Relaxed surfaces of Ti3Cr2Tc2 (R-3m)

Miller indices refer to the conventional cell with roughly a = 4.2 Å, c = 19.0 Å. A slab's termination, or an adsorbate's site, needn't be the most stable one. Unless it was free, the lattice is the bulk crystal's, which may come from another functional.

A (10-17) slab (20 Cr, 20 Tc and 30 Ti atoms), relaxed in r2SCAN:
70
Lattice="4.3059 0 0 0 21.5945 0 0 0 23.6883" pbc="T T F"
Cr 0 5.898 7.397
Ti 0 9.038 7.353
Cr 2.153 16.695 7.397
Ti 2.153 19.835 7.353
Ti 2.153 1.201 7.497
Tc 0 2.748 7.495
Ti 2.153 4.193 7.539
Ti 0 11.999 7.497
Tc 2.153 13.545 7.495
Ti 0 14.99 7.539
Cr 2.153 7.393 7.569
Tc 2.153 10.439 7.572
Cr 0 18.19 7.569
Tc 0 21.236 7.572
Ti 0 1.192 9.59
Ti 0 4.221 9.636
Tc 2.153 5.778 9.602
Cr 2.153 8.93 9.583
Ti 2.153 11.989 9.59
Ti 2.153 15.018 9.636
Tc 0 16.575 9.602
Cr 0 19.728 9.583
Tc 2.153 2.66 9.674
Ti 0 7.284 9.701
Cr 0 10.344 9.704
Tc 0 13.457 9.674
Ti 2.153 18.081 9.701
Cr 2.153 21.142 9.704
Cr 2.153 1.102 11.78
Ti 2.153 4.199 11.777
Ti 2.153 7.233 11.844
Tc 0 8.792 11.816
Cr 0 11.9 11.78
Ti 0 14.997 11.777
Ti 0 18.03 11.844
Tc 2.153 19.589 11.816
Cr 0 2.566 11.909
Tc 0 5.674 11.872
Ti 2.153 10.266 11.911
Cr 2.153 13.363 11.909
Tc 2.153 16.471 11.872
Ti 0 21.063 11.911
Tc 0 1.008 14.014
Cr 0 4.121 13.984
Ti 0 7.181 13.987
Tc 2.153 11.805 14.014
Cr 2.153 14.918 13.984
Ti 2.153 17.979 13.987
Ti 2.153 2.476 14.099
Cr 2.153 5.535 14.106
Tc 2.153 8.688 14.086
Ti 0 10.244 14.053
Ti 0 13.274 14.099
Cr 0 16.332 14.106
Tc 0 19.485 14.086
Ti 2.153 21.042 14.053
Tc 2.153 4.026 16.116
Cr 2.153 7.073 16.119
Ti 2.153 10.272 16.15
Tc 0 14.824 16.116
Cr 0 17.87 16.119
Ti 0 21.07 16.15
Tc 2.153 0.92 16.194
Ti 0 2.467 16.191
Tc 0 11.717 16.194
Ti 2.153 13.264 16.191
Ti 0 5.427 16.335
Cr 0 8.568 16.291
Ti 2.153 16.225 16.335
Cr 2.153 19.365 16.291

A (11-20) slab (20 Cr, 20 Tc and 30 Ti atoms), relaxed in r2SCAN:
70
Lattice="7.458 0 0 -2.486 12.7866 0 0 0 23.3117" pbc="T T F"
Ti 3.729 0 7.426
Tc 6.18 0.97 7.435
Ti 1.176 1.604 7.391
Cr 3.705 2.867 7.403
Cr 6.239 3.527 7.403
Ti 1.31 4.789 7.391
Tc 3.764 5.424 7.435
Ti -1.243 6.393 7.426
Tc 1.208 7.363 7.435
Ti 3.662 7.998 7.391
Cr -1.267 9.26 7.403
Cr 1.267 9.92 7.403
Ti 3.796 11.182 7.391
Tc -1.208 11.817 7.435
Tc 2.483 0.943 9.476
Ti 4.989 1.754 9.52
Cr 0.02 2.798 9.494
Cr 2.466 3.595 9.494
Ti 4.955 4.639 9.52
Tc 0.003 5.45 9.476
Tc 4.969 7.336 9.476
Ti 0.017 8.147 9.52
Cr 2.506 9.191 9.494
Cr 4.952 9.989 9.494
Ti -0.017 11.032 9.52
Tc 2.489 11.844 9.476
Ti 0 0 9.55
Ti 2.486 6.393 9.55
Ti 3.729 0 11.656
Tc 6.219 0.944 11.656
Ti 1.249 1.757 11.656
Cr 3.729 2.819 11.656
Cr 6.214 3.575 11.656
Ti 1.237 4.637 11.656
Tc 3.725 5.449 11.656
Ti -1.243 6.393 11.656
Tc 1.247 7.337 11.656
Ti 3.735 8.15 11.656
Cr -1.242 9.212 11.656
Cr 1.242 9.968 11.656
Ti 3.723 11.03 11.656
Tc -1.247 11.843 11.656
Ti 0 0 13.762
Tc 2.483 0.943 13.836
Ti 4.989 1.754 13.791
Cr 0.02 2.798 13.818
Cr 2.466 3.595 13.818
Ti 4.955 4.639 13.791
Tc 0.003 5.45 13.836
Ti 2.486 6.393 13.762
Tc 4.969 7.336 13.836
Ti 0.017 8.147 13.791
Cr 2.506 9.191 13.818
Cr 4.952 9.989 13.818
Ti -0.017 11.032 13.791
Tc 2.489 11.844 13.836
Ti 3.729 0 15.885
Tc 6.18 0.97 15.876
Ti 1.176 1.604 15.92
Cr 3.705 2.867 15.908
Cr 6.239 3.527 15.908
Ti 1.31 4.789 15.92
Tc 3.764 5.424 15.876
Ti -1.243 6.393 15.885
Tc 1.208 7.363 15.876
Ti 3.662 7.998 15.92
Cr -1.267 9.26 15.908
Cr 1.267 9.92 15.908
Ti 3.796 11.182 15.92
Tc -1.208 11.817 15.876

A (01-12) slab (24 Cr, 24 Tc and 36 Ti atoms), relaxed in r2SCAN:
84
Lattice="8.6117 0 0 0 13.7192 0 0 0 25.1264" pbc="T T F"
Ti 8.61 0.049 7.535
Ti 8.61 6.909 7.535
Ti 2.198 4.927 7.951
Ti 6.409 4.93 7.953
Ti 2.198 11.786 7.951
Ti 6.409 11.79 7.953
Cr 4.309 2.637 8.356
Cr 8.611 2.685 8.381
Cr 4.309 9.496 8.356
Cr 8.611 9.545 8.381
Tc 2.093 0.433 8.834
Tc 6.525 0.427 8.834
Tc 2.093 7.292 8.834
Tc 6.525 7.286 8.834
Tc 0 5.132 9.305
Tc 4.306 5.062 9.347
Tc 4.306 11.922 9.347
Tc 0 11.992 9.305
Cr 2.151 2.89 9.772
Cr 6.461 2.893 9.778
Cr 2.151 9.75 9.772
Cr 6.461 9.753 9.778
Ti 4.308 0.641 10.24
Ti 4.308 7.501 10.24
Ti -0.001 0.721 10.315
Ti -0.001 7.581 10.315
Ti 2.153 5.494 10.848
Ti 2.153 12.354 10.848
Ti 6.461 5.5 10.854
Ti 6.461 12.36 10.854
Ti 4.308 3.4 11.341
Ti 4.308 10.26 11.341
Ti 8.609 3.437 11.365
Ti 8.609 10.297 11.365
Cr 2.163 1.261 11.843
Cr 2.163 8.121 11.843
Cr 6.449 1.27 11.851
Cr 6.449 8.129 11.851
Tc 4.308 5.94 12.322
Tc 8.61 5.933 12.342
Tc 4.308 12.8 12.322
Tc 8.61 12.792 12.342
Tc 2.155 3.732 12.784
Tc 6.456 3.725 12.804
Tc 2.155 10.592 12.784
Tc 6.456 10.584 12.804
Cr 4.315 1.535 13.276
Cr 8.602 1.544 13.284
Cr 4.315 8.395 13.276
Cr 8.602 8.404 13.284
Ti 2.155 6.228 13.761
Ti 6.457 6.265 13.785
Ti 2.155 13.087 13.761
Ti 6.457 13.124 13.785
Ti 0 4.171 14.279
Ti 4.303 4.165 14.272
Ti 0 11.03 14.279
Ti 4.303 11.025 14.272
Ti 2.154 2.084 14.812
Ti 2.154 8.944 14.812
Ti 6.457 2.164 14.886
Ti 6.457 9.024 14.886
Cr 4.303 6.772 15.349
Cr 4.303 13.632 15.349
Cr 0.002 6.775 15.355
Cr 0.002 13.635 15.355
Tc 2.153 4.533 15.822
Tc 6.459 4.603 15.779
Tc 2.153 11.393 15.822
Tc 6.459 11.462 15.779
Tc 0.06 2.373 16.293
Tc 4.239 2.379 16.293
Tc 0.06 9.232 16.293
Tc 4.239 9.238 16.293
Cr 2.154 0.12 16.746
Cr 2.154 6.98 16.746
Cr 6.456 0.169 16.77
Cr 6.456 7.028 16.77
Ti 4.355 4.735 17.173
Ti 8.566 4.738 17.175
Ti 4.355 11.595 17.173
Ti 8.566 11.598 17.175
Ti 2.155 2.756 17.591
Ti 2.155 9.616 17.591

A (01-15) slab (16 Cr, 16 Tc and 24 Ti atoms), relaxed in r2SCAN:
56
Lattice="4.3059 0 0 0 17.8325 0 0 0 24.9569" pbc="T T F"
Tc 0 8.902 7.609
Tc 2.153 17.819 7.609
Cr 0 1.974 7.758
Cr 2.153 10.891 7.758
Ti 2.153 4.11 8.199
Ti 0 13.026 8.199
Ti 0 6.343 8.544
Ti 2.153 15.26 8.544
Ti 2.153 8.381 8.801
Ti 0 17.297 8.801
Cr 2.153 1.63 9.209
Cr 0 10.546 9.209
Tc 0 3.907 9.557
Tc 2.153 12.823 9.557
Tc 2.153 6.085 9.958
Tc 0 15.001 9.958
Cr 0 8.288 10.428
Cr 2.153 17.204 10.428
Ti 0 1.571 10.83
Ti 2.153 10.487 10.83
Ti 2.153 3.694 11.139
Ti 0 12.61 11.139
Ti 0 5.832 11.472
Ti 2.153 14.748 11.472
Cr 2.153 7.997 11.833
Cr 0 16.914 11.833
Tc 2.153 1.306 12.27
Tc 0 10.223 12.27
Tc 0 3.53 12.687
Tc 2.153 12.446 12.687
Cr 2.153 5.755 13.124
Cr 0 14.671 13.124
Ti 0 7.921 13.485
Ti 2.153 16.837 13.485
Ti 0 1.142 13.818
Ti 2.153 10.059 13.818
Ti 2.153 3.265 14.127
Ti 0 12.182 14.127
Cr 0 5.465 14.529
Cr 2.153 14.381 14.529
Tc 2.153 7.668 14.998
Tc 0 16.584 14.998
Tc 2.153 0.929 15.4
Tc 0 9.846 15.4
Cr 0 3.207 15.748
Cr 2.153 12.123 15.748
Ti 2.153 5.371 16.156
Ti 0 14.288 16.156
Ti 0 7.409 16.413
Ti 2.153 16.326 16.413
Ti 0 0.727 16.758
Ti 2.153 9.643 16.758
Cr 2.153 2.862 17.199
Cr 0 11.778 17.199
Tc 0 4.85 17.348
Tc 2.153 13.766 17.348

A (0001) slab (4 Cr, 4 Tc and 6 Ti atoms, net moment 0.1 μB), relaxed in r2SCAN with the first 6 atoms held:
14
Lattice="4.3059 0 0 -2.1529 3.729 0 0 0 26.3918" pbc="T T F"
Ti 2.153 1.243 10.906
Tc 0 0 11.86
Ti 0 2.486 12.649
Cr 2.153 1.243 13.743
Cr 0 0 14.463
Ti 0 2.486 15.557
Cr 0 2.486 7.278
Cr 2.153 1.243 8.172
Ti 0 0 9.157
Tc 0 2.486 9.953
Tc 2.153 1.243 16.367
Ti 0 0 17.29
Tc 0 2.486 18.155
Ti 2.153 1.243 18.944

A (10-14) slab (16 Cr, 16 Tc and 24 Ti atoms), relaxed in r2SCAN:
56
Lattice="4.3059 0 0 0 16.1981 0 0 0 25.9349" pbc="T T F"
Cr 2.153 3.543 7.5
Cr 2.153 11.642 7.5
Ti 0 5.312 7.736
Ti 0 13.411 7.736
Tc 2.153 6.595 8.267
Tc 2.153 14.694 8.267
Ti 0 0.023 8.588
Ti 0 8.122 8.588
Tc 2.153 1.48 8.993
Tc 2.153 9.579 8.993
Ti 0 2.885 9.446
Ti 0 10.984 9.446
Cr 2.153 4.534 9.775
Cr 2.153 12.633 9.775
Cr 0 5.88 10.286
Cr 0 13.979 10.286
Ti 2.153 7.484 10.615
Ti 2.153 15.583 10.615
Tc 0 0.785 11.095
Tc 0 8.884 11.095
Ti 2.153 2.302 11.506
Ti 2.153 10.401 11.506
Tc 0 3.804 11.882
Tc 0 11.903 11.882
Ti 2.153 5.197 12.382
Ti 2.153 13.296 12.382
Cr 0 6.803 12.702
Cr 0 14.902 12.702
Cr 2.153 0.065 13.233
Cr 2.153 8.164 13.233
Ti 0 1.671 13.553
Ti 0 9.77 13.553
Tc 2.153 3.064 14.053
Tc 2.153 11.163 14.053
Ti 0 4.566 14.429
Ti 0 12.665 14.429
Tc 2.153 6.083 14.839
Tc 2.153 14.182 14.839
Ti 0 7.482 15.32
Ti 0 15.581 15.32
Cr 2.153 0.987 15.648
Cr 2.153 9.087 15.648
Cr 0 2.334 16.16
Cr 0 10.433 16.16
Ti 2.153 3.983 16.489
Ti 2.153 12.082 16.489
Tc 0 5.387 16.941
Tc 0 13.486 16.941
Ti 2.153 6.845 17.346
Ti 2.153 14.944 17.346
Tc 0 0.273 17.668
Tc 0 8.372 17.668
Ti 2.153 1.556 18.199
Ti 2.153 9.655 18.199
Cr 0 3.324 18.435
Cr 0 11.424 18.435

A (1 0 -1 10) slab (24 Cr, 24 Tc and 36 Ti atoms, net moment 0.2 μB), relaxed in r2SCAN:
84
Lattice="4.3059 0 0 0 27.9555 0 0 0 25.0048" pbc="T T F"
Cr 2.153 22.134 7.371
Cr 0 20.422 7.489
Ti 2.153 18.783 7.876
Ti 2.153 4.863 7.999
Tc 0 3.367 8.133
Tc 0 17.357 8.051
Ti 2.153 1.893 8.326
Ti 2.153 15.834 8.295
Ti 2.153 12.888 8.635
Tc 0 14.311 8.618
Ti 2.153 26.857 8.613
Tc 0 0.32 8.661
Cr 0 25.241 9.037
Cr 0 11.296 9.12
Cr 2.153 9.804 9.186
Cr 2.153 23.844 9.23
Ti 0 8.152 9.504
Ti 0 22.238 9.482
Tc 2.153 20.727 9.631
Tc 2.153 6.712 9.745
Ti 0 19.191 9.93
Ti 0 5.201 9.983
Tc 2.153 17.643 10.213
Tc 2.153 3.667 10.257
Ti 0 2.2 10.396
Ti 0 16.172 10.36
Cr 2.153 14.564 10.729
Cr 2.153 0.585 10.755
Cr 0 27.119 10.841
Cr 0 13.144 10.85
Ti 2.153 11.539 11.243
Ti 2.153 25.54 11.253
Tc 0 10.037 11.371
Tc 0 24.044 11.378
Ti 2.153 8.511 11.637
Ti 2.153 22.5 11.64
Tc 0 6.987 11.934
Tc 0 20.969 11.904
Ti 2.153 19.506 12.047
Ti 2.153 5.514 12.101
Cr 0 17.909 12.426
Cr 0 3.925 12.478
Cr 2.153 16.433 12.526
Cr 2.153 2.45 12.579
Ti 0 14.844 12.904
Ti 0 0.852 12.957
Tc 2.153 13.371 13.071
Tc 2.153 27.344 13.101
Ti 0 11.847 13.367
Ti 0 25.814 13.365
Tc 2.153 10.321 13.633
Tc 2.153 24.269 13.627
Ti 0 8.819 13.762
Ti 0 22.774 13.752
Cr 2.153 7.214 14.155
Cr 0 19.773 14.25
Cr 2.153 21.195 14.164
Cr 0 5.795 14.276
Ti 2.153 4.186 14.645
Ti 2.153 18.159 14.609
Tc 0 16.692 14.747
Tc 0 2.715 14.792
Ti 2.153 15.157 15.022
Ti 2.153 1.167 15.074
Tc 0 13.646 15.26
Tc 0 27.587 15.374
Ti 2.153 12.206 15.501
Ti 2.153 26.076 15.523
Cr 0 10.554 15.819
Cr 0 24.47 15.774
Cr 2.153 9.062 15.885
Cr 2.153 23.073 15.968
Tc 2.153 20.038 16.344
Tc 2.153 6.047 16.387
Ti 0 7.47 16.37
Ti 0 21.456 16.392
Ti 0 4.524 16.71
Ti 0 18.465 16.679
Tc 2.153 16.992 16.871
Tc 2.153 3.001 16.954
Ti 0 15.495 17.006
Ti 0 1.576 17.129
Cr 2.153 27.891 17.516
Cr 0 26.18 17.634

A (02-27) slab (16 Cr, 16 Tc and 24 Ti atoms, net moment 2.3 μB), relaxed in r2SCAN with the first 21 atoms held:
56
Lattice="4.3059 0 0 2.1529 15.4662 0 0 0 27.0089" pbc="T T F"
Ti 4.306 6.726 11.927
Cr 2.153 8.925 11.92
Cr 2.153 0.248 12.029
Ti 4.306 2.447 12.022
Ti 2.153 4.586 11.974
Tc 4.306 11.181 11.952
Tc 2.153 13.458 11.997
Cr 4.306 0.143 13.461
Tc 2.153 2.399 13.493
Tc 4.306 4.676 13.539
Ti 2.153 11.271 13.516
Ti 4.306 13.41 13.468
Cr 2.153 6.932 13.57
Ti 4.306 9.131 13.563
Ti 2.153 4.628 15.01
Cr 4.306 6.827 15.003
Tc 2.153 9.083 15.035
Ti 2.153 0.349 15.105
Ti 4.306 2.488 15.057
Tc 4.306 11.36 15.08
Cr 2.153 13.616 15.112
Cr 2.153 11.103 7.39
Ti 4.306 13.269 7.481
Ti 2.153 15.398 7.477
Tc 4.306 9.111 7.597
Tc 2.153 0.047 8.834
Ti 2.153 8.803 8.856
Cr 4.306 11.005 8.889
Tc 2.153 13.313 8.856
Cr 4.306 2.284 8.968
Ti 2.153 4.518 8.991
Ti 4.306 6.762 8.954
Ti 4.306 0.037 10.368
Cr 2.153 2.249 10.385
Tc 4.306 4.522 10.362
Tc 2.153 6.739 10.397
Ti 4.306 13.355 10.449
Cr 4.306 8.985 10.48
Ti 2.153 11.214 10.512
Ti 2.153 11.305 16.533
Tc 4.306 0.327 16.637
Ti 4.306 9.167 16.568
Cr 4.306 13.546 16.554
Tc 2.153 2.544 16.667
Cr 4.306 4.828 16.662
Ti 2.153 7.068 16.674
Ti 4.306 2.546 18.043
Tc 4.306 6.99 18.009
Ti 2.153 0.298 18.08
Cr 2.153 4.763 18.112
Tc 2.153 9.235 18.115
Cr 4.306 11.489 18.159
Ti 2.153 13.72 18.183
Tc 4.306 13.414 19.431
Ti 4.306 9.096 19.467
Cr 2.153 11.363 19.611

A (02-21) slab (12 Cr, 12 Tc and 18 Ti atoms), relaxed in r2SCAN:
42
Lattice="4.3059 0 0 -2.1529 12.8468 0 0 0 25.553" pbc="T T F"
Ti 2.153 4.886 7.462
Tc 2.153 7.278 7.742
Cr 2.153 9.899 7.931
Ti 0 0.016 8.227
Cr 0 2.823 8.453
Tc 0 5.427 8.715
Ti 0 8.016 8.93
Ti 0 11.003 9.214
Tc 2.153 0.815 9.397
Cr 2.153 3.467 9.714
Ti 2.153 6.24 10.063
Cr 2.153 9.01 10.274
Tc 2.153 11.682 10.451
Ti 0 1.486 10.745
Ti 0 4.384 11.09
Tc 0 7.076 11.359
Cr 0 9.681 11.55
Ti 0 12.488 11.826
Cr 2.153 2.453 12.117
Tc 2.153 5.063 12.42
Ti 2.153 7.748 12.672
Ti 2.153 10.62 12.881
Tc 0 0.459 13.133
Cr 0 3.068 13.436
Ti 0 5.88 13.727
Cr 0 8.688 14.004
Tc 0 11.292 14.195
Ti 2.153 1.138 14.463
Ti 2.153 4.036 14.808
Tc 2.153 6.686 15.102
Cr 2.153 9.358 15.28
Ti 2.153 12.129 15.49
Cr 0 2.055 15.839
Tc 0 4.706 16.156
Ti 0 7.366 16.339
Ti 0 10.352 16.623
Tc 2.153 0.094 16.838
Cr 2.153 2.698 17.1
Ti 2.153 5.505 17.326
Cr 2.153 8.469 17.622
Tc 2.153 11.091 17.811
Ti 0 0.636 18.091

A (11-26) slab (24 Cr, 24 Tc and 36 Ti atoms), relaxed in r2SCAN with the first 32 atoms held:
84
Lattice="7.458 0 0 -2.486 15.4162 0 0 0 25.0823" pbc="T T F"
Tc 0 6.917 10.59
Tc 2.486 14.625 10.59
Cr 3.729 3.556 10.921
Cr -1.243 11.264 10.921
Ti 0 0 11.122
Ti 2.486 7.708 11.122
Cr 6.215 4.152 11.323
Cr 1.243 11.86 11.323
Tc 2.486 0.791 11.655
Tc 4.972 8.499 11.655
Ti 1.243 5.06 11.935
Ti 3.729 12.768 11.935
Ti 4.972 1.445 12.096
Ti 0 9.153 12.096
Tc 3.729 5.714 12.375
Tc -1.243 13.422 12.375
Cr 0 2.353 12.707
Cr 2.486 10.061 12.707
Ti 6.215 6.505 12.908
Ti 1.243 14.214 12.908
Cr 2.486 2.95 13.109
Cr 4.972 10.658 13.109
Tc 1.243 7.297 13.441
Tc 3.729 15.005 13.441
Ti 4.972 3.858 13.72
Ti 0 11.566 13.72
Ti 1.243 0.242 13.881
Ti 3.729 7.95 13.881
Tc 0 4.512 14.161
Tc 2.486 12.22 14.161
Cr 3.729 1.15 14.493
Cr -1.243 8.858 14.493
Cr 3.468 5.902 7.397
Cr -1.504 13.61 7.397
Ti 0.098 2.361 7.7
Ti 2.584 10.069 7.7
Cr 6.073 6.418 7.768
Cr 1.101 14.126 7.768
Tc 2.444 3.289 8.29
Tc 4.93 10.997 8.29
Ti 4.91 3.795 8.542
Ti 1.267 7.455 8.455
Ti -0.062 11.503 8.542
Ti 3.753 15.163 8.455
Tc 1.211 0.424 8.79
Tc 3.697 8.132 8.79
Cr -0.013 4.718 9.122
Cr 2.473 12.426 9.122
Ti 3.691 1.196 9.352
Ti -1.281 8.904 9.352
Cr 2.475 5.365 9.608
Cr 4.961 13.074 9.608
Tc 6.218 1.978 9.806
Tc 1.246 9.686 9.806
Ti 4.941 6.245 10.147
Ti -0.031 13.953 10.147
Ti 1.27 2.656 10.34
Ti 3.756 10.364 10.34
Ti 2.47 5.314 14.694
Ti 4.956 13.022 14.694
Cr 6.211 1.775 14.902
Cr 1.239 9.483 14.902
Tc 4.948 6.059 15.251
Tc -0.024 13.767 15.251
Ti 1.243 2.665 15.502
Ti 3.729 10.373 15.502
Ti 0.006 6.747 15.676
Ti 2.492 14.455 15.676
Tc 3.811 3.305 15.979
Tc -1.161 11.014 15.979
Cr 2.437 7.639 16.244
Cr 4.923 15.348 16.244
Ti 6.259 4.074 16.42
Ti 1.287 11.782 16.42
Cr 2.49 0.54 16.687
Cr 4.976 8.248 16.687
Tc 1.333 4.865 16.879
Tc 3.819 12.573 16.879
Ti 5.133 1.611 17.32
Ti 3.677 5.456 17.325
Ti 0.161 9.319 17.32
Ti -1.295 13.164 17.325
Tc -0.053 2.035 17.476
Tc 2.433 9.743 17.476
